Relaxed structures: P43212 ZnP2(001) on Fd-3m Si(100)

5 cells of ZnP2(001) on 8 of Si(100), with [2-10] along [001]; the film is strained by −3.5% and −3.5% in the plane and +2.7% along its normal. The learned potential PET-MAD placed the film on the substrate, for up to three pairs of terminations. DFT then relaxed up to 6 Å on each side of the interface, with the rest of the substrate held and the rest of the film rigid, and the same atoms of each slab alone.

The interface (16 H, 80 P, 136 Si and 40 Zn atoms), relaxed in r2SCAN+rVV10:
272
Lattice="7.6806 7.6806 0 -7.6806 7.6806 0 0 0 56" pbc="T T F"
H -1.917 5.5 7.116
H 1.923 5.5 7.116
H -5.758 9.34 7.116
H -1.918 9.34 7.116
H 1.923 9.34 7.116
H 5.763 9.34 7.116
H -1.917 13.18 7.116
H 1.923 13.18 7.116
H -1.926 3.691 8.266
H 1.915 3.691 8.266
H -5.766 7.531 8.266
H -1.926 7.531 8.266
H 1.915 7.531 8.266
H 5.755 7.531 8.266
H -1.926 11.371 8.266
H 1.915 11.371 8.266
Si -1.92 2.223 8.489
Si 1.92 2.223 8.489
Si -5.761 6.063 8.489
Si -1.92 6.063 8.489
Si 1.92 6.063 8.489
Si 5.76 6.063 8.489
Si -1.92 9.904 8.489
Si 1.92 9.904 8.489
Si -0.001 1.895 9.781
Si -3.842 5.736 9.781
Si -0.001 5.736 9.781
Si 3.839 5.736 9.781
Si -3.842 9.576 9.781
Si -0.001 9.576 9.781
Si 3.839 9.576 9.781
Si -0.001 13.416 9.781
Si 0 3.818 11.137
Si -3.84 7.658 11.137
Si 0 7.658 11.137
Si 3.84 7.658 11.137
Si -3.84 11.499 11.137
Si 0 11.499 11.137
Si 3.84 11.498 11.137
Si 0 15.339 11.137
Si -1.92 3.842 12.493
Si 1.92 3.842 12.493
Si -5.761 7.683 12.493
Si -1.921 7.683 12.493
Si 1.92 7.683 12.493
Si 5.76 7.683 12.493
Si -1.92 11.523 12.493
Si 1.92 11.523 12.493
Si -1.92 1.92 13.848
Si 1.92 1.92 13.848
Si -5.76 5.76 13.848
Si -1.92 5.76 13.848
Si 1.92 5.76 13.848
Si 5.76 5.76 13.848
Si -1.92 9.601 13.848
Si 1.92 9.601 13.848
Si 0 1.92 15.206
Si -3.84 5.76 15.206
Si 0 5.76 15.206
Si 3.84 5.76 15.206
Si -3.84 9.601 15.206
Si 0 9.601 15.206
Si 3.84 9.601 15.206
Si 0 13.441 15.206
Si 0 0 16.563
Si -3.84 3.84 16.563
Si 0 3.84 16.563
Si 3.84 3.84 16.563
Si -3.84 7.681 16.563
Si 0 7.681 16.563
Si 3.84 7.681 16.563
Si 0 11.521 16.563
Si -1.92 3.84 17.921
Si 1.92 3.84 17.921
Si -5.76 7.681 17.921
Si -1.92 7.681 17.921
Si 1.92 7.681 17.921
Si 5.76 7.681 17.921
Si -1.92 11.521 17.921
Si 1.92 11.521 17.921
Si -1.92 1.92 19.279
Si 1.92 1.92 19.279
Si -5.76 5.76 19.279
Si -1.92 5.76 19.279
Si 1.92 5.76 19.279
Si 5.76 5.76 19.279
Si -1.92 9.601 19.279
Si 1.92 9.601 19.279
Si 0 1.92 20.637
Si -3.84 5.76 20.637
Si 0 5.76 20.637
Si 3.84 5.76 20.637
Si -3.84 9.601 20.637
Si 0 9.601 20.637
Si 3.84 9.601 20.637
Si 0 13.441 20.637
Si 0 0 21.994
Si -3.84 3.84 21.994
Si 0 3.84 21.994
Si 3.84 3.84 21.994
Si -3.84 7.681 21.994
Si 0 7.681 21.994
Si 3.84 7.681 21.994
Si 0 11.521 21.994
Si -1.92 3.84 23.352
Si 1.92 3.84 23.352
Si -5.76 7.681 23.352
Si -1.92 7.681 23.352
Si 1.92 7.681 23.352
Si 5.76 7.681 23.352
Si -1.92 11.521 23.352
Si 1.92 11.521 23.352
Si -1.92 1.92 24.71
Si 1.92 1.92 24.71
Si -5.76 5.76 24.71
Si -1.92 5.76 24.71
Si 1.92 5.76 24.71
Si 5.76 5.76 24.71
Si -1.92 9.601 24.71
Si 1.92 9.601 24.71
Si -0.008 1.928 25.996
Si 0.004 9.64 26.005
Si -3.844 5.668 26.055
Si 0 5.768 26.108
Si 3.839 5.822 26.08
Si -3.828 9.598 26.101
Si 3.847 9.619 26.138
Si -0.006 13.42 26.067
Si -0.004 0.038 27.324
Si -0.017 3.766 27.413
Si 3.898 3.908 27.419
Si -3.819 7.575 27.358
Si -0.013 7.786 27.378
Si -0.017 11.485 27.43
Si 3.834 7.712 27.536
Si -3.831 3.839 27.583
Si 1.93 3.934 28.704
Si -1.928 7.635 28.729
Si -5.759 7.751 28.657
Si 5.856 7.614 28.794
Si 1.839 7.892 28.829
Si -1.9 11.454 28.847
Si -1.853 3.702 28.942
Si 1.838 11.603 28.884
Si -5.069 9.679 29.847
Si -1.074 5.712 29.913
Si 1.308 5.87 29.853
Si -2.673 9.486 30.003
Si -1.2 13.395 30.012
Si 1.228 13.642 29.984
Si -1.38 1.711 30.22
Si 1.954 9.797 30.359
Zn 0.649 1.673 31.711
Zn 2.308 6.107 31.945
Zn 3.655 10.767 31.91
Zn -2.42 8.205 31.983
P 3.388 4.035 32.12
P -6.115 7.098 32.096
P -1.368 6.001 32.16
P 5.044 8.912 32.16
P 0.347 10.416 32.166
Zn -0.954 12.495 32.15
P -2.662 4.6 33.172
P -4.281 7.587 33.242
P 3.604 7.614 33.168
P 1.904 3.002 33.284
P 0.473 6.118 33.386
P -0.97 1.486 33.508
P -0.964 9.184 33.456
P -2.738 12.151 33.54
P 1.998 10.726 33.568
P 0.411 13.699 33.563
P -3.763 5.937 34.524
P 0.751 4.362 34.582
P 2.46 8.896 34.579
P 6.935 7.43 34.736
Zn -4.466 9.395 34.746
P -2.287 10.402 34.697
Zn -1.358 3.385 34.779
Zn 4.818 6.42 34.811
Zn 0.355 7.909 34.87
Zn 1.878 12.572 34.949
Zn 1.716 4.943 36.639
Zn -2.866 6.498 36.633
Zn 0.218 0.354 36.714
Zn 3.29 9.55 36.657
Zn -1.346 11.093 36.678
P -2.312 2.935 36.863
P 3.813 5.996 36.87
P -0.76 7.537 36.868
P -5.383 9.066 36.871
P 0.749 12.137 36.893
P -1.155 1.59 38.103
P 1.915 3.14 38.122
P -2.693 4.677 38.122
P 0.382 6.199 38.103
P -4.227 7.735 38.103
P 3.451 7.749 38.122
P -1.157 9.285 38.122
P 1.918 10.807 38.103
P -2.691 12.343 38.103
P 0.379 13.893 38.122
P -0.972 5.018 39.345
P -5.58 6.554 39.345
P 5.173 8.091 39.345
P 0.564 9.627 39.345
P -4.044 11.163 39.345
Zn 0.086 2.927 39.552
Zn 1.622 7.535 39.552
Zn -2.987 9.072 39.552
Zn 3.158 12.144 39.552
Zn -1.451 13.68 39.552
Zn 3.075 4.417 41.388
Zn -1.533 5.953 41.388
Zn -6.142 7.489 41.388
Zn 4.611 9.025 41.388
Zn 0.003 10.561 41.388
P 0.499 1.899 41.594
P 2.035 6.507 41.594
P -2.573 8.043 41.594
P 3.571 11.115 41.594
P -1.037 12.651 41.594
P -1.259 1.533 42.834
P 1.828 3.068 42.815
P -2.78 4.604 42.815
P 0.277 6.141 42.834
P -4.331 7.677 42.834
P 3.364 7.677 42.815
P -1.244 9.213 42.815
P 1.813 10.749 42.834
P -2.795 12.286 42.834
P 0.292 13.821 42.815
P -1.597 3.255 44.058
P 4.548 6.327 44.058
P -0.06 7.864 44.058
P -4.669 9.4 44.058
P 1.476 12.472 44.058
Zn 0.496 4.311 44.264
Zn -4.113 5.847 44.264
Zn 6.64 7.383 44.264
Zn 2.032 8.92 44.264
Zn -2.577 10.456 44.264
Zn -2.548 2.709 46.092
Zn 3.597 5.782 46.092
Zn -1.012 7.318 46.092
Zn -5.62 8.854 46.092
Zn 0.525 11.926 46.092
P -0.026 0.134 46.287
P 1.51 4.742 46.287
P -3.098 6.278 46.287
P 3.046 9.351 46.287
P -1.562 10.887 46.287
P -1.157 1.494 47.51
P 1.784 2.975 47.54
P -2.825 4.511 47.54
P 0.379 6.102 47.51
P -4.23 7.638 47.51
P 3.32 7.583 47.54
P -1.288 9.119 47.54
P 1.915 10.71 47.51
P -2.694 12.247 47.51
P 0.248 13.728 47.54
Zn -0.809 4.46 48.572
Zn -5.417 5.996 48.572
Zn 5.336 7.532 48.572
Zn 0.727 9.069 48.572
Zn -3.881 10.605 48.572
P 0.232 2.43 48.941
P 1.768 7.038 48.941
P -2.84 8.574 48.941
P 3.304 11.646 48.941
P -1.304 13.182 48.941

The strained slab of P43212 ZnP2(001) alone (80 P and 40 Zn atoms), relaxed in r2SCAN+rVV10:
120
Lattice="7.6806 7.6806 0 -7.6806 7.6806 0 0 0 30.24" pbc="T T F"
P 3.409 4 6.618
P -1.2 5.536 6.619
P -5.809 7.072 6.618
P 4.945 8.608 6.619
P 0.336 10.144 6.619
Zn 0.882 1.447 6.999
Zn 2.418 6.055 6.999
Zn -2.191 7.591 6.999
Zn 3.954 10.663 6.999
Zn -0.655 12.2 6.999
P -1.151 1.477 8.048
P 2.061 3.082 8.031
P -2.547 4.617 8.032
P 0.385 6.086 8.048
P -4.224 7.622 8.048
P 3.597 7.69 8.031
P -1.011 9.226 8.031
P 1.921 10.694 8.049
P -2.688 12.23 8.048
P 0.525 13.835 8.031
P 0.821 4.38 9.282
P -3.787 5.916 9.283
P 6.966 7.452 9.283
P 2.357 8.988 9.283
P -2.251 10.524 9.283
Zn -1.268 3.321 9.487
Zn 4.876 6.393 9.487
Zn 0.268 7.929 9.487
Zn -4.341 9.465 9.487
Zn 1.804 12.538 9.486
Zn 0.219 0.35 11.319
Zn 1.755 4.958 11.319
Zn -2.853 6.495 11.32
Zn 3.291 9.567 11.319
Zn -1.317 11.103 11.32
P -2.295 2.923 11.525
P 3.85 5.995 11.525
P -0.758 7.531 11.525
P -5.367 9.067 11.525
P 0.778 12.14 11.525
P -1.133 1.591 12.754
P 1.937 3.141 12.772
P -2.672 4.677 12.772
P 0.403 6.199 12.754
P -4.205 7.735 12.754
P 3.473 7.75 12.772
P -1.135 9.286 12.772
P 1.939 10.807 12.754
P -2.669 12.344 12.754
P 0.401 13.894 12.772
P -0.95 5.019 13.995
P -5.559 6.555 13.995
P 5.194 8.091 13.995
P 0.586 9.627 13.995
P -4.022 11.163 13.995
Zn 0.107 2.928 14.202
Zn 1.643 7.536 14.202
Zn -2.965 9.072 14.202
Zn 3.179 12.145 14.202
Zn -1.429 13.681 14.202
Zn 3.097 4.418 16.038
Zn -1.512 5.954 16.038
Zn -6.12 7.49 16.038
Zn 4.633 9.026 16.038
Zn 0.025 10.562 16.038
P 0.521 1.899 16.245
P 2.057 6.507 16.245
P -2.551 8.044 16.245
P 3.593 11.116 16.245
P -1.015 12.652 16.245
P -1.237 1.533 17.484
P 1.85 3.069 17.466
P -2.759 4.605 17.466
P 0.299 6.142 17.484
P -4.31 7.678 17.484
P 3.386 7.677 17.466
P -1.223 9.213 17.466
P 1.835 10.75 17.484
P -2.773 12.286 17.484
P 0.314 13.822 17.466
P -1.575 3.256 18.708
P 4.569 6.328 18.708
P -0.039 7.864 18.708
P -4.647 9.4 18.708
P 1.497 12.473 18.708
Zn 0.517 4.312 18.914
Zn -4.091 5.848 18.914
Zn 6.662 7.384 18.914
Zn 2.053 8.92 18.914
Zn -2.555 10.456 18.914
Zn -2.526 2.71 20.743
Zn 3.618 5.782 20.743
Zn -0.99 7.318 20.743
Zn -5.598 8.854 20.743
Zn 0.546 11.927 20.743
P -0.004 0.134 20.938
P 1.532 4.743 20.938
P -3.076 6.279 20.938
P 3.068 9.351 20.938
P -1.54 10.887 20.938
P -1.136 1.494 22.16
P 1.805 2.975 22.19
P -2.803 4.512 22.19
P 0.4 6.103 22.16
P -4.208 7.639 22.16
P 3.342 7.584 22.19
P -1.267 9.12 22.19
P 1.936 10.711 22.16
P -2.672 12.247 22.16
P 0.269 13.728 22.19
Zn -0.787 4.461 23.223
Zn -5.396 5.997 23.223
Zn 5.357 7.533 23.223
Zn 0.749 9.069 23.223
Zn -3.859 10.605 23.223
P 0.254 2.43 23.592
P 1.79 7.039 23.592
P -2.819 8.575 23.592
P 3.326 11.647 23.592
P -1.283 13.183 23.592
